Relaxed structures: In0.4375Ga0.5625As0.9375Sb0.0625/InP on InP(001)

Each layer is strained to the substrate's lattice, and an alloy is one quasirandom cell.

A superlattice of the two layers (As23Ga12In36P24Sb), relaxed in r2SCAN:
96
Lattice="8.3226 0 0 0 8.3226 0 0 0 35.2196" pbc="T T T"
Ga 4.16 4.208 0.749
In 0.006 4.199 0.777
In 0.005 8.281 0.781
In 4.159 8.291 0.79
As 2.193 4.259 2.232
As 6.134 4.251 2.215
As 6.248 8.225 2.344
As 2.078 8.219 2.36
In 2.108 2.116 3.741
In 6.218 2.117 3.734
Ga 6.207 6.197 3.714
Ga 2.12 6.199 3.75
As 8.304 6.131 5.061
As 4.186 6.234 5.166
As 4.166 2.073 5.32
As -0.001 2.182 5.262
Ga 4.18 4.18 6.581
Ga 8.302 4.214 6.609
Ga 4.183 8.291 6.596
In 8.298 8.262 6.624
As 2.101 4.242 7.91
As 6.218 4.163 7.997
As 2.206 8.234 8.021
As 6.113 0.01 8.109
Ga 2.217 6.198 9.363
Ga 6.117 6.21 9.376
In 2.108 2.115 9.465
Ga 6.19 2.127 9.473
Sb 0.009 6.246 10.734
As 8.215 2.083 10.878
As 4.164 6.131 10.859
As 4.247 2.197 11
Ga 4.18 4.216 12.42
In 4.178 8.277 12.383
In 8.298 0.03 12.48
In 8.302 4.138 12.476
As 2.189 4.24 13.892
As 6.13 4.261 13.932
As 2.104 8.248 13.975
As 6.211 8.231 14.017
In 2.129 2.104 15.421
In 6.195 2.106 15.431
Ga 2.1 6.224 15.369
Ga 6.22 6.225 15.413
As 0.009 6.215 16.737
As 4.15 6.238 16.785
As 0.003 2.102 16.919
As 4.158 2.085 17.019
In 0.004 4.209 18.435
In 0.004 8.274 18.388
In 4.157 4.225 18.469
In 4.157 8.259 18.461
P 2.071 4.189 19.921
P 6.251 4.191 19.912
P 2.062 8.292 19.901
P 6.261 8.29 19.893
In 2.076 2.075 21.349
In 6.248 2.075 21.341
In 2.071 6.246 21.409
In 6.252 6.246 21.404
P 4.164 2.078 22.817
P 8.321 2.079 22.826
P -0.001 6.242 22.874
P 4.163 6.243 22.856
In 0 0.011 24.314
In 4.163 0.009 24.307
In 0 4.149 24.314
In 4.163 4.151 24.307
P 2.083 0.003 25.775
P 6.242 0.003 25.776
P 2.082 4.157 25.78
P 6.243 4.157 25.781
In 2.08 2.077 27.245
In 6.246 2.077 27.246
In 2.078 6.245 27.245
In 6.247 6.245 27.245
P 0.001 2.069 28.715
P 4.163 2.077 28.701
P 4.163 6.246 28.709
P 0.001 6.254 28.726
In 0.001 0.008 30.216
In 4.164 0.007 30.174
In 0.001 4.153 30.169
In 4.164 4.155 30.162
P 2.086 4.146 31.624
P 6.24 4.145 31.628
P 2.104 0.016 31.668
P 6.222 0.017 31.671
In 2.105 2.102 33.142
In 6.221 2.102 33.148
In 2.104 6.223 33.082
In 6.222 6.223 33.086
P 0.003 6.241 34.498
P 0.005 2.078 34.586
P 4.161 6.151 34.587
P 4.159 2.182 34.673
